Relaxed surfaces of RbTaW2Se6 (P-62m)

Miller indices refer to the conventional cell with roughly a = 5.8 Å, c = 8.9 Å. A slab's termination, or an adsorbate's site, needn't be the most stable one. Unless it was free, the lattice is the bulk crystal's, which may come from another functional.

A (30-31) slab (14 Rb, 84 Se, 14 Ta and 28 W atoms), relaxed in r2SCAN+rVV10 with the first 42 atoms held:
140
Lattice="5.8278 0 0 0 53.9975 0 0 0 27.4688" pbc="T T F"
Rb 0 21.713 12.082
Rb 2.914 48.711 12.082
Se 1.922 6.438 12.563
Se 4.836 15.424 12.634
Se 1.984 24.431 12.599
Se 4.836 33.437 12.563
Se 1.922 42.423 12.634
Se 4.898 51.429 12.599
W 0 8.056 12.908
W 2.914 17.056 12.908
Ta 0 26.055 12.908
W 2.914 35.055 12.908
W 0 44.054 12.908
Ta 2.914 53.054 12.908
Se 4.898 0.681 13.217
Se 1.922 9.687 13.182
Se 1.984 27.68 13.217
Se 4.836 36.686 13.182
Se 4.836 18.674 13.253
Se 1.922 45.672 13.253
Rb 2.914 3.399 13.734
Rb 0 30.398 13.734
Se 1.922 15.123 14.216
Se 4.836 42.122 14.216
Se 4.898 6.117 14.252
Se 4.836 24.109 14.287
Se 1.984 33.116 14.252
Se 1.922 51.108 14.287
Ta 2.914 7.742 14.561
W 0 16.741 14.561
W 2.914 25.741 14.561
Ta 0 34.74 14.561
W 2.914 43.74 14.561
W 0 52.74 14.561
Se 1.922 18.373 14.834
Se 4.836 45.371 14.834
Se 1.922 0.36 14.905
Se 4.898 9.366 14.87
Se 4.836 27.359 14.905
Se 1.984 36.365 14.87
Rb 2.914 12.084 15.387
Rb 0 39.083 15.387
Se 2.394 18.176 7.126
Se 5.316 45.11 7.12
Se 2.408 0.298 7.179
Se 4.825 8.89 7.686
Se 4.992 27.202 7.677
Se 1.921 36.297 7.766
Rb 4.785 5.281 8.016
W 0.482 17.914 8.494
W 3.404 44.866 8.495
Ta 0.333 53.951 8.456
Se 4.83 16.055 9.13
Rb 4.696 30.515 9.118
Se 1.967 25.183 9.23
Se 4.901 34.055 9.221
Se 1.938 43.008 9.164
Se 4.769 52.061 9.229
Se 1.941 6.885 9.261
Rb 1.923 39.571 9.422
Ta 0.232 8.632 9.636
W 2.621 17.676 9.639
W 5.542 44.647 9.642
W 2.617 53.722 9.649
W 0.166 26.738 9.66
Ta 3.146 35.751 9.654
Se 1.989 10.361 9.845
Se 4.834 19.394 9.788
Se 1.934 46.366 9.771
Se 4.78 1.432 9.888
Se 1.919 28.453 9.976
Se 4.879 37.474 9.96
Rb 5.518 12.933 10.126
Se 4.815 24.817 10.835
Se 1.979 15.676 10.94
Se 1.907 33.795 10.907
Se 4.892 42.657 10.95
Se 1.896 51.723 10.885
Se 4.792 6.76 10.973
W 2.85 8.358 11.256
Ta 0.023 17.361 11.308
W 2.855 26.398 11.253
W 5.787 35.374 11.263
Ta 2.948 44.349 11.318
W 0.002 53.382 11.284
Se 4.799 9.947 11.53
Se 4.803 28.013 11.519
Se 1.894 1.07 11.563
Se 1.993 19.045 11.586
Se 1.887 36.978 11.592
Se 4.916 46.041 11.572
Se 1.889 5.784 15.95
Se 4.907 14.752 15.883
Se 1.885 23.85 15.939
Se 4.808 32.727 15.906
Se 2.002 41.754 15.896
Se 4.801 50.817 15.877
W 5.769 7.399 16.216
Ta 2.937 16.436 16.161
W 5.764 25.439 16.213
W 2.916 34.412 16.184
Ta 0.035 43.446 16.151
W 2.873 52.421 16.206
Se 4.893 18.121 16.529
Se 1.878 27.037 16.496
Se 1.979 45.137 16.519
Se 4.821 0.002 16.562
Se 1.901 8.98 16.634
Se 4.809 36.071 16.584
Rb 2.604 20.863 17.343
Se 4.833 5.344 17.493
Se 1.965 50.321 17.509
Se 4.903 23.436 17.623
Se 1.866 32.365 17.581
Se 1.921 14.403 17.681
Se 4.848 41.428 17.697
W 3.08 7.059 17.809
W 5.535 16.121 17.83
Ta 3.146 25.165 17.833
W 5.531 34.072 17.819
W 2.628 43.147 17.827
Ta 0.232 52.044 17.815
Rb 4.837 48.223 18.046
Se 4.881 8.614 18.239
Se 4.855 26.912 18.208
Se 1.855 35.733 18.24
Se 1.987 53.739 18.248
Se 1.916 17.742 18.339
Se 4.852 44.786 18.305
Rb 1.782 3.282 18.35
W 3.396 15.883 18.975
Ta 3.247 33.843 19.013
W 0.49 42.928 18.974
Rb 1.871 28.516 19.452
Se 4.835 51.497 19.703
Se 2.078 6.595 19.791
Se 1.911 24.907 19.783
Se 5.308 15.621 20.342
Se 5.321 33.499 20.29
Se 2.402 42.684 20.348

A (30-31) slab (14 Rb, 84 Se, 14 Ta and 28 W atoms), relaxed in r2SCAN+rVV10 with the first 42 atoms held:
140
Lattice="5.8278 0 0 0 53.9975 0 0 0 27.4688" pbc="T T F"
Rb 0 21.713 12.082
Rb 2.914 48.711 12.082
Se 1.922 6.438 12.563
Se 4.836 15.424 12.634
Se 1.984 24.431 12.599
Se 4.836 33.437 12.563
Se 1.922 42.423 12.634
Se 4.898 51.429 12.599
W 0 8.056 12.908
W 2.914 17.056 12.908
Ta 0 26.055 12.908
W 2.914 35.055 12.908
W 0 44.054 12.908
Ta 2.914 53.054 12.908
Se 4.898 0.681 13.217
Se 1.922 9.687 13.182
Se 1.984 27.68 13.217
Se 4.836 36.686 13.182
Se 4.836 18.674 13.253
Se 1.922 45.672 13.253
Rb 2.914 3.399 13.734
Rb 0 30.398 13.734
Se 1.922 15.123 14.216
Se 4.836 42.122 14.216
Se 4.898 6.117 14.252
Se 4.836 24.109 14.287
Se 1.984 33.116 14.252
Se 1.922 51.108 14.287
Ta 2.914 7.742 14.561
W 0 16.741 14.561
W 2.914 25.741 14.561
Ta 0 34.74 14.561
W 2.914 43.74 14.561
W 0 52.74 14.561
Se 1.922 18.373 14.834
Se 4.836 45.371 14.834
Se 1.922 0.36 14.905
Se 4.898 9.366 14.87
Se 4.836 27.359 14.905
Se 1.984 36.365 14.87
Rb 2.914 12.084 15.387
Rb 0 39.083 15.387
Se 2.394 18.179 7.126
Se 5.315 45.11 7.119
Se 2.428 0.262 7.195
Se 4.881 9.028 7.674
Se 4.97 27.194 7.692
Se 1.923 36.298 7.766
Rb 4.774 5.499 7.89
W 0.481 17.917 8.493
W 3.403 44.866 8.493
Ta 0.355 53.935 8.468
Se 4.83 16.058 9.131
Rb 4.698 30.514 9.126
Se 1.963 25.182 9.228
Se 4.904 34.052 9.221
Se 1.938 43.009 9.165
Se 4.766 52.047 9.225
Se 1.949 6.932 9.251
Rb 1.924 39.572 9.425
Ta 0.242 8.689 9.644
W 2.62 17.678 9.639
Ta 3.155 35.753 9.65
W 5.541 44.647 9.641
W 0.167 26.734 9.664
W 2.653 53.709 9.672
Se 4.834 19.395 9.79
Se 1.934 46.366 9.772
Se 4.778 1.42 9.882
Se 2.013 10.391 9.869
Se 1.915 28.452 9.972
Se 4.881 37.48 9.964
Rb 5.47 12.91 10.073
Se 4.812 24.815 10.835
Se 4.804 6.779 10.95
Se 1.978 15.677 10.939
Se 1.909 33.799 10.903
Se 4.892 42.657 10.95
Se 1.897 51.714 10.887
W 2.855 8.363 11.264
Ta 0.023 17.361 11.308
W 2.853 26.399 11.252
W 5.789 35.374 11.264
Ta 2.949 44.349 11.317
W 0.007 53.378 11.284
Se 4.801 9.96 11.549
Se 4.801 28.013 11.519
Se 1.895 1.071 11.558
Se 1.992 19.046 11.586
Se 1.889 36.976 11.589
Se 4.915 46.04 11.572
Se 1.887 5.784 15.95
Se 4.906 14.751 15.882
Se 1.887 23.837 15.92
Se 4.808 32.725 15.911
Se 2.002 41.754 15.896
Se 4.803 50.819 15.88
W 5.766 7.398 16.216
Ta 2.937 16.436 16.161
W 5.768 25.434 16.205
W 2.921 34.417 16.185
Ta 0.035 43.446 16.151
W 2.875 52.421 16.205
Se 4.892 18.12 16.53
Se 1.89 27.018 16.519
Se 1.978 45.137 16.519
Se 4.822 -0.002 16.565
Se 1.898 8.982 16.633
Se 4.811 36.08 16.582
Rb 2.556 20.887 17.396
Se 4.829 5.345 17.497
Se 1.967 50.315 17.504
Se 4.927 23.406 17.6
Se 1.864 32.377 17.586
Se 1.921 14.402 17.679
Se 4.848 41.429 17.697
W 3.081 7.063 17.805
W 5.533 16.119 17.83
Ta 3.156 25.108 17.825
W 5.567 34.086 17.797
W 2.627 43.147 17.828
Ta 0.241 52.042 17.819
Rb 4.837 48.223 18.043
Se 4.877 8.615 18.241
Se 4.863 26.865 18.218
Se 1.852 35.747 18.244
Se 1.99 53.743 18.248
Rb 1.784 3.283 18.343
Se 1.916 17.739 18.338
Se 4.852 44.786 18.304
W 3.395 15.88 18.976
Ta 3.269 33.86 19.001
W 0.489 42.928 18.976
Rb 1.86 28.298 19.579
Se 4.837 51.497 19.703
Se 2.056 6.603 19.777
Se 1.967 24.769 19.795
Se 5.308 15.618 20.343
Se 5.342 33.535 20.274
Se 2.401 42.684 20.349

A (21-30) slab (6 Rb, 36 Se, 6 Ta and 12 W atoms), relaxed in r2SCAN+rVV10 with the first 23 atoms held:
60
Lattice="8.8409 0 0 0 15.4189 0 0 0 27.3592" pbc="T T F"
Se 1.654 9.138 11.765
Se 7.187 9.138 11.765
W 0 14.318 11.779
Ta 0 11.013 12.415
Rb 4.42 11.013 12.415
Se 1.654 5.882 12.456
Se 7.187 5.882 12.456
Se 1.654 2.601 13.023
Se 7.187 2.601 13.023
W 0 7.709 13.051
W 0 4.405 13.686
Se 1.654 14.645 13.673
Se 7.187 14.645 13.673
Ta 0 1.101 14.322
Rb 4.42 1.101 14.322
Se 1.654 11.388 14.363
Se 7.187 11.388 14.363
Se 1.654 8.108 14.931
Se 7.187 8.108 14.931
W 0 13.216 14.958
Se 1.654 4.733 15.58
Se 7.187 4.733 15.58
W 0 9.912 15.594
Se 1.846 13.494 7.862
Se 6.994 13.494 7.862
Rb 4.42 0.405 8.493
Se 1.644 10.301 8.644
Se 7.197 10.301 8.644
Ta 0 14.742 8.784
Se 1.591 7.022 9.126
Se 7.25 7.022 9.126
W 0 12.065 9.268
Se 1.633 3.634 9.784
Se 7.208 3.634 9.784
W 0 8.816 9.887
Rb 4.42 5.64 10.394
Se 1.647 0.439 10.488
Se 7.194 0.439 10.488
Ta 0 5.514 10.487
W 0 2.255 11.147
Se 1.649 12.504 11.166
Se 7.192 12.504 11.166
Ta 0 6.609 16.135
Se 1.601 1.383 16.414
Se 7.24 1.383 16.414
W 0 3.39 16.905
Rb 4.42 12.205 16.984
W 0 14.782 16.969
Se 1.65 10.201 17.602
Se 7.191 10.201 17.602
Rb 4.42 6.035 17.717
Ta 0 12.295 17.657
W 0 8.343 18.294
Se 1.782 13.845 18.463
Se 7.058 13.845 18.463
Se 1.666 3.973 18.725
Se 7.175 3.973 18.725
W 0 5.834 18.795
Se 1.746 7.369 19.714
Se 7.095 7.369 19.714

A (22-41) slab (8 Rb, 48 Se, 8 Ta and 16 W atoms), relaxed in r2SCAN+rVV10 with the first 30 atoms held:
80
Lattice="10.094 0 0 5.047 17.9204 0 0 0 27.2108" pbc="T T F"
W 3.365 7.776 12.073
W 6.729 7.776 12.073
Ta 10.094 7.776 12.073
Se 5.047 15.018 12.325
Se 8.375 15.029 12.263
Se 11.813 15.029 12.263
Se 3.328 0.372 12.8
Se 6.766 0.372 12.8
Rb 10.094 12.137 12.792
Se 10.094 0.361 12.862
W 6.729 16.499 13.511
Ta 10.094 16.499 13.511
W 13.459 16.499 13.511
Se 3.328 5.831 13.7
Se 6.766 5.831 13.7
Se 10.094 5.821 13.762
Rb 5.047 2.94 14.229
Se 3.328 9.095 14.238
Se 6.766 9.095 14.238
Se 10.094 9.085 14.3
Ta 5.047 7.302 14.948
W 8.412 7.302 14.948
W 11.776 7.302 14.948
Se 6.766 14.555 15.138
Se 13.422 14.555 15.138
Se 10.094 14.545 15.2
Rb 5.047 11.664 15.667
Se 6.766 17.818 15.676
Se 10.094 17.808 15.737
Se 13.422 17.818 15.676
Se 3.309 6.809 7.9
Se 6.785 6.809 7.9
Se 10.094 6.812 7.966
Rb 5.047 3.835 8.321
Se 3.305 9.916 8.351
Se 6.789 9.916 8.351
Se 10.094 9.928 8.441
Ta 5.047 8.208 9.197
W 8.434 8.215 9.225
W 11.754 8.215 9.225
Se 6.784 15.616 9.309
Se 13.404 15.616 9.309
Se 10.094 15.596 9.378
Rb 5.047 12.659 9.524
Se 1.741 0.788 9.806
Se 8.353 0.788 9.806
Se 5.047 0.811 9.933
Ta 5.047 16.983 10.636
W 8.435 16.972 10.652
W 11.754 16.972 10.652
Se 5.047 6.274 10.887
Se 8.374 6.285 10.851
Se 11.814 6.285 10.851
Rb 10.094 3.339 11.174
Se 5.047 9.565 11.389
Se 8.372 9.57 11.362
Se 11.817 9.57 11.362
Ta 5.047 16.033 16.339
W 8.231 16.028 16.412
W 11.957 16.028 16.412
Se 1.867 5.222 16.655
Se 8.227 5.222 16.655
Ta 10.094 6.916 17.076
Rb 10.094 11.479 17.076
W 3.812 6.84 17.307
W 6.282 6.84 17.307
Se 8.187 8.622 17.27
Se 12.001 8.622 17.27
Rb 10.094 1.812 18.016
Se 5.047 4.859 18.157
Se 8.207 14.052 18.179
Se 11.981 14.052 18.179
Ta 10.094 15.825 18.284
Se 8.138 17.457 18.658
Se 12.05 17.457 18.658
W 6.285 15.665 18.77
W 13.903 15.665 18.77
Se 5.047 8.299 18.882
Se 5.047 13.714 19.663
Se 5.047 17.142 20.34

A (21-32) slab (12 Rb, 72 Se, 12 Ta and 24 W atoms), relaxed in r2SCAN+rVV10 with the first 46 atoms held:
120
Lattice="14.6292 0 0 6.0426 20.2975 0 0 0 26.4088" pbc="T T F"
W 3.021 6.802 11.344
Se 11.267 10.039 11.26
W 6.043 16.951 11.344
Se 14.289 20.187 11.26
Se 5.552 6.92 11.453
Se 8.573 17.069 11.453
W 5.343 4.438 11.928
Se 13.539 7.689 11.894
W 8.364 14.587 11.928
Se 16.56 17.838 11.894
Se 7.873 4.591 11.974
Se 10.895 14.74 11.974
Se 15.861 5.361 12.415
Se 18.882 15.509 12.415
Ta 7.664 2.073 12.511
Rb 14.979 2.073 12.511
Ta 10.686 12.222 12.511
Rb 18 12.222 12.511
Se 10.245 2.176 12.57
Se 13.266 12.325 12.57
Se 3.603 2.945 13.011
Se 6.624 13.094 13.011
W 13.007 9.858 13.095
W 16.029 20.007 13.095
Se 15.538 9.975 13.204
Se 18.559 20.124 13.204
Se 5.875 0.596 13.645
Se 8.896 10.745 13.645
W 15.329 7.493 13.679
Se 3.23 7.647 13.725
W 18.35 17.642 13.679
Se 6.251 17.796 13.725
Se 11.217 8.416 14.166
Se 14.239 18.565 14.166
Ta 3.021 5.129 14.263
Rb 10.336 5.129 14.263
Se 5.602 5.232 14.322
Ta 6.043 15.278 14.263
Rb 13.357 15.278 14.263
Se 8.623 15.38 14.322
W 5.343 2.765 14.847
Se 13.589 6.001 14.763
W 8.364 12.913 14.847
Se 16.61 16.15 14.763
Se 7.873 2.882 14.956
Se 10.895 13.031 14.956
Se 4.838 7.683 6.885
Se 7.496 17.223 7.047
Se 19.497 19.983 7.835
Se 7.387 5.609 8.284
Se 8.237 1.667 8.356
Se 11.181 11.841 8.384
Se 10.622 15.955 8.36
W 3.351 8.047 8.676
W 6.112 18.264 8.711
Rb 12.603 6.129 8.935
Se 13.545 9.457 8.867
Rb 15.496 16.321 8.911
Se 16.532 19.602 8.869
Ta 4.989 6.268 9.131
Ta 8.247 16.151 9.188
Se 15.91 6.99 9.422
Se 18.849 17.017 9.523
W 7.744 3.684 9.67
Se 10.21 3.881 9.726
W 10.663 13.894 9.682
Se 13.182 14.033 9.693
Rb 8.052 9.094 9.908
Se 3.484 4.563 10.095
Se 6.521 14.672 10.112
W 10.003 1.377 10.173
Se 12.5 1.597 10.212
W 12.97 11.57 10.169
Se 15.519 11.718 10.165
Rb 11.101 19.255 10.17
Se 5.873 2.315 10.638
Ta 15.278 9.238 10.726
Se 8.866 12.444 10.668
Ta 18.383 19.346 10.697
Se 3.336 9.314 10.769
Se 6.416 19.425 10.851
Se 4.188 13.69 15.264
W 7.66 0.417 15.434
W 10.614 10.556 15.447
Se 10.231 0.608 15.505
Se 1.268 3.575 15.514
Se 13.207 10.764 15.473
Se 3.538 1.169 15.648
Se 6.403 11.49 15.712
Ta 13.13 8.254 15.931
Ta 15.885 18.477 16.027
Se 15.708 8.278 16.133
Rb 5.509 8.13 16.243
Rb 8.706 18.283 16.16
Se 18.559 18.346 16.177
Se 8.672 9.1 16.485
W 18.502 15.81 16.464
W 15.319 5.808 16.557
Se 11.984 19.086 16.609
Se 6.3 16.085 16.759
Se 3.203 5.773 16.85
W 3.336 3.228 17.018
W 5.915 13.622 17.08
Se 5.774 3.731 17.175
Se 8.519 13.872 17.229
Ta 5.333 1.278 17.412
W 10.972 8.45 17.44
Ta 8.132 11.44 17.503
Se 10.375 6.184 17.584
W 14.16 18.943 17.801
Rb 15.569 11.31 17.877
Se 7.953 1.136 17.965
Rb 11.421 3.009 17.99
Se 10.646 11.084 18.003
Se 15.648 17.214 18.401
Se 14.338 5.231 18.526
Se 13.057 8.8 18.517
Se 18.544 14.418 18.475
Se 3.421 1.839 19.044
Se 6.306 11.933 19.071

A (10-11) slab (3 Rb, 18 Se, 3 Ta and 6 W atoms), relaxed in r2SCAN+rVV10 with the first 10 atoms held:
30
Lattice="5.8278 0 0 2.9139 10.1801 0 0 0 28.4396" pbc="T T F"
Se 4.836 2.089 12.333
Rb 2.914 9.015 12.454
Se 1.922 5.76 12.575
W 2.914 3.508 13.184
Se 1.984 1.237 13.826
Se 4.836 4.962 13.973
Ta 5.828 2.674 14.645
Se 4.836 0.385 15.318
Se 1.984 4.11 15.465
W 2.914 1.84 16.106
Se 4.686 6.753 7.222
Se 1.935 4.585 7.875
W 6.028 5.891 8.858
Rb 5.107 9.771 8.959
Se 4.835 3.742 9.431
Se 7.733 7.588 9.55
Ta 2.876 5.192 10.271
Se 1.93 2.89 10.918
Se 4.879 6.626 11.035
W 5.83 4.346 11.713
Se 4.824 9.714 16.65
Se 4.844 3.258 16.951
W 5.822 1.002 17.532
Rb 4.949 6.517 18.039
Se 7.798 8.784 18.185
Se 1.914 2.481 18.4
Ta 2.659 0.154 18.96
Se 4.869 1.555 19.923
W 3.328 9.717 20.006
Se 5.249 8.938 21.165

A (10-11) slab (3 Rb, 18 Se, 3 Ta and 6 W atoms), relaxed in r2SCAN+rVV10 with the first 10 atoms held:
30
Lattice="5.8278 0 0 2.9139 10.1801 0 0 0 28.4396" pbc="T T F"
Se 4.836 2.089 12.333
Rb 2.914 9.015 12.454
Se 1.922 5.76 12.575
W 2.914 3.508 13.184
Se 1.984 1.237 13.826
Se 4.836 4.962 13.973
Ta 5.828 2.674 14.645
Se 4.836 0.385 15.318
Se 1.984 4.11 15.465
W 2.914 1.84 16.106
Se 4.703 6.75 7.203
Se 1.941 4.58 7.88
W 6.028 5.892 8.851
Rb 5.099 9.754 8.945
Se 4.839 3.743 9.429
Se 7.74 7.585 9.547
Ta 2.876 5.189 10.272
Se 1.93 2.888 10.918
Se 4.881 6.626 11.029
W 5.833 4.346 11.713
Se 4.822 9.716 16.643
Se 4.844 3.251 16.955
W 5.819 0.995 17.534
Rb 4.943 6.515 17.913
Se 7.791 8.773 18.176
Se 1.913 2.473 18.401
Ta 2.666 0.147 18.951
Se 4.861 1.544 19.928
W 3.319 9.707 19.995
Se 5.246 8.934 21.149

A (22-41) slab (8 Rb, 48 Se, 8 Ta and 16 W atoms), relaxed in r2SCAN+rVV10 with the first 30 atoms held:
80
Lattice="10.094 0 0 5.047 17.9204 0 0 0 27.4005" pbc="T T F"
Ta 5.047 8.249 12.073
W 8.412 8.249 12.073
W 11.776 8.249 12.073
Se 6.766 15.502 12.263
Se 10.094 15.492 12.325
Se 13.422 15.502 12.263
Se 1.719 0.845 12.8
Se 8.375 0.845 12.8
Rb 5.047 12.611 12.792
Se 5.047 0.835 12.862
Ta 5.047 16.973 13.511
W 8.412 16.973 13.511
W 11.776 16.973 13.511
Se 8.375 6.305 13.7
Se 11.813 6.305 13.7
Se 5.047 6.295 13.762
Rb 10.094 3.414 14.229
Se 8.375 9.569 14.238
Se 11.813 9.569 14.238
Se 5.047 9.559 14.3
W 3.365 7.776 14.948
W 6.729 7.776 14.948
Ta 10.094 7.776 14.948
Se 8.375 15.029 15.138
Se 11.813 15.029 15.138
Se 5.047 15.018 15.2
Se 3.328 0.372 15.676
Se 6.766 0.372 15.676
Se 10.094 0.361 15.737
Rb 10.094 12.137 15.667
Se 8.384 9.059 7.671
Se 11.833 7.276 7.916
Se 5.058 7.245 8.039
Se 11.844 10.528 8.502
Se 5.052 10.512 8.596
Rb 1.494 4.006 8.708
W 3.391 8.717 9.244
W 6.596 8.727 9.263
Ta 10.279 8.715 9.258
Se 8.353 16.116 9.292
Se 11.825 16.067 9.32
Se 5.046 16.067 9.384
Rb 10.004 13.167 9.605
Se 6.785 1.235 9.783
Se 3.328 1.331 9.872
Se 10.084 1.281 9.932
W 6.713 17.458 10.65
Ta 10.089 17.459 10.633
W 13.48 17.437 10.65
Se 6.784 6.773 10.817
Se 10.087 6.741 10.861
Se 3.337 6.759 10.859
Rb 5.264 3.799 11.335
Se 3.332 10.036 11.399
Se 6.786 10.063 11.369
Se 10.084 10.063 11.415
Ta 10.094 16.505 16.333
Se 6.796 5.538 16.449
W 6.905 16.495 16.41
W 13.284 16.495 16.41
Ta 4.599 6.756 17.016
W 11.413 6.944 17.092
Rb 5.088 11.715 17.197
Se 10.021 4.922 17.318
Se 10.042 8.966 17.331
Se 6.567 8.573 17.369
Se 3.18 8.764 17.372
W 8.618 6.947 17.627
Rb 5.109 2.294 18.127
Se 3.134 5.15 18.06
Se 6.928 14.48 18.14
Se 13.267 14.477 18.138
Ta 5.049 16.256 18.291
Se 7.008 17.88 18.675
Se 13.184 17.879 18.676
W 8.855 16.076 18.754
W 11.337 16.074 18.753
Se 10.096 14.095 19.578
Se 8.507 6.971 19.894
Se 10.097 17.5 20.359

A (11-20) slab (4 Rb, 24 Se, 4 Ta and 8 W atoms), relaxed in r2SCAN+rVV10 with the first 14 atoms held:
40
Lattice="8.8409 0 0 0 10.094 0 0 0 27.5556" pbc="T T F"
Ta 0 0 11.856
Rb 4.42 0 11.856
W 0 3.365 11.856
W 0 6.729 11.856
Se 1.654 0 13.841
Se 7.187 0 13.841
Se 1.654 3.328 13.778
Se 7.187 3.328 13.778
Se 1.654 6.766 13.778
Se 7.187 6.766 13.778
W 0 1.682 14.77
Ta 0 5.047 14.77
Rb 4.42 5.047 14.77
W 0 8.412 14.77
Se 0.74 3.347 7.463
Se 0.74 6.747 7.463
Se 7.317 0 8.01
Se 1.717 0 8.102
Rb 4 5.047 8.306
W 0.082 1.609 9.06
W 0.082 8.485 9.06
Ta 0.115 5.047 9.172
Se 1.706 1.735 10.917
Se 7.185 1.732 10.868
Se 7.122 5.047 10.859
Se 1.706 8.359 10.917
Se 7.185 8.362 10.868
Se 1.779 5.047 10.956
Se 1.717 1.665 16.665
Se 7.122 1.664 16.664
Se 1.717 8.429 16.665
Se 7.122 8.43 16.664
Se 1.595 5.047 16.887
Se 7.244 5.047 16.885
Ta 8.84 0 17.648
W 8.84 3.175 17.622
W 8.84 6.919 17.622
Rb 4.42 0 18.222
Se -0.001 1.884 19.647
Se -0.001 8.21 19.647

A (31-41) slab (8 Rb, 48 Se, 8 Ta and 16 W atoms), relaxed in r2SCAN+rVV10 with the first 30 atoms held:
80
Lattice="10.5889 0 0 -0.637 17.7623 0 0 0 26.788" pbc="T T F"
W 0.967 13.04 11.464
Se 2.282 7.768 11.657
Rb 9.469 7.896 11.695
Se 9.82 2.077 11.763
W 7.382 2.753 11.925
Se 8.025 15.304 12.098
Se 5.043 9.513 12.174
Ta 2.57 10.229 12.386
Se 3.851 4.997 12.628
Se 0.198 17.049 12.615
W 8.348 17.705 12.847
Se 9.663 12.433 13.039
Se 6.612 6.742 13.145
Rb 6.261 12.562 13.077
W 4.174 7.418 13.308
Se 5.455 2.207 13.48
Se 1.836 14.178 13.556
Ta 9.952 14.894 13.769
Se 8.216 3.952 13.997
Se 0.644 9.662 14.011
W 5.778 4.608 14.229
Se 6.456 17.098 14.422
Se 3.405 11.408 14.528
Rb 3.054 17.227 14.46
W 0.967 12.083 14.69
Se 9.854 1.081 14.939
Se 2.247 6.872 14.863
Ta 7.382 1.797 15.151
Se 5.009 8.617 15.38
Se 8.025 14.327 15.393
Se 2.452 12.297 6.948
Se 7.281 1.312 7.762
Se 9.868 4.114 7.829
Se 2.4 8.984 8.413
Rb 5.487 13.892 8.415
Ta 1.166 13.58 8.58
Se 8.023 16.112 8.878
W 8.097 3.203 8.977
Se 4.907 10.592 8.964
Se 3.89 6.082 9.231
Se 0.752 0.185 9.339
W 2.444 11.417 9.321
Ta 8.853 0.806 9.759
Se 6.587 7.781 9.786
Se 9.59 13.391 9.759
Rb 1.983 3.369 9.876
Se 5.64 3.238 10.076
W 4.151 8.436 10.091
Se 1.855 15.226 10.277
W 9.913 15.878 10.515
Se 0.604 10.617 10.717
Se 8.244 4.936 10.825
Ta 5.734 5.666 10.978
Se 6.96 0.292 11.313
Se 3.445 12.449 11.294
W 2.571 9.339 15.653
Se 3.875 3.866 15.838
Se 9.503 11.355 16.029
Se 0.091 16.038 16.089
W 8.241 16.834 16.118
Ta 4.132 6.424 16.405
Se 6.614 5.641 16.461
Se 1.979 13.435 16.61
W -0.491 13.675 16.776
W 6.041 3.18 17.061
Rb -0.055 3.713 17.126
Rb 8.024 8.471 17.402
Se 0.895 8.789 17.599
Ta 0.898 11.399 17.585
Se 6.258 16.318 17.613
Se 3.406 10.751 17.743
W 7.203 1.082 17.771
Se 9.607 0.463 18.113
Se 4.761 1.32 18.12
W 3.49 8.222 18.217
Rb 6.219 13.037 18.263
Se 2.69 5.976 18.497
Se 7.554 3.267 18.996
Se 10.03 12.879 19.108
Se 5.382 8.541 19.518

A (31-41) slab (8 Rb, 48 Se, 8 Ta and 16 W atoms), relaxed in r2SCAN+rVV10 with the first 30 atoms held:
80
Lattice="10.5889 0 0 -0.637 17.7623 0 0 0 26.788" pbc="T T F"
W 0.967 13.04 11.464
Se 2.282 7.768 11.657
Rb 9.469 7.896 11.695
Se 9.82 2.077 11.763
W 7.382 2.753 11.925
Se 8.025 15.304 12.098
Se 5.043 9.513 12.174
Ta 2.57 10.229 12.386
Se 3.851 4.997 12.628
Se 0.198 17.049 12.615
W 8.348 17.705 12.847
Se 9.663 12.433 13.039
Se 6.612 6.742 13.145
Rb 6.261 12.562 13.077
W 4.174 7.418 13.308
Se 5.455 2.207 13.48
Se 1.836 14.178 13.556
Ta 9.952 14.894 13.769
Se 8.216 3.952 13.997
Se 0.644 9.662 14.011
W 5.778 4.608 14.229
Se 6.456 17.098 14.422
Se 3.405 11.408 14.528
Rb 3.054 17.227 14.46
W 0.967 12.083 14.69
Se 9.854 1.081 14.939
Se 2.247 6.872 14.863
Ta 7.382 1.797 15.151
Se 5.009 8.617 15.38
Se 8.025 14.327 15.393
Se 2.476 12.279 6.95
Se 7.28 1.306 7.763
Se 9.861 4.113 7.821
Se 2.357 8.961 8.433
Rb 5.494 13.88 8.422
Ta 1.172 13.554 8.571
Se 8.027 16.11 8.878
W 8.095 3.199 8.973
Se 4.937 10.609 8.994
Se 3.902 6.09 9.227
Se 0.755 0.185 9.342
W 2.457 11.393 9.324
Ta 8.858 0.805 9.759
Se 6.578 7.774 9.778
Se 9.592 13.387 9.757
Rb 1.985 3.373 9.863
Se 5.64 3.235 10.076
W 4.141 8.457 10.081
Se 1.853 15.215 10.266
W 9.914 15.874 10.513
Se 0.599 10.621 10.721
Se 8.246 4.934 10.821
Ta 5.735 5.664 10.98
Se 6.961 0.291 11.312
Se 3.442 12.45 11.297
W 2.571 9.339 15.654
Se 3.872 3.871 15.843
Se 9.501 11.352 16.027
Se 0.091 16.038 16.089
W 8.244 16.836 16.117
Ta 4.127 6.432 16.411
Se 6.611 5.649 16.458
Se 1.985 13.433 16.612
W -0.486 13.67 16.771
W 6.041 3.192 17.062
Rb 0.064 3.674 17.103
Rb 8.024 8.474 17.417
Se 0.894 8.789 17.6
Ta 0.899 11.4 17.586
Se 6.218 16.353 17.581
Se 3.409 10.75 17.744
W 7.218 1.094 17.776
Se 9.61 0.432 18.134
Se 4.775 1.386 18.182
W 3.486 8.225 18.225
Rb 6.222 13.065 18.249
Se 2.687 5.978 18.503
Se 7.624 3.284 18.95
Se 10.027 12.879 19.106
Se 5.377 8.539 19.53
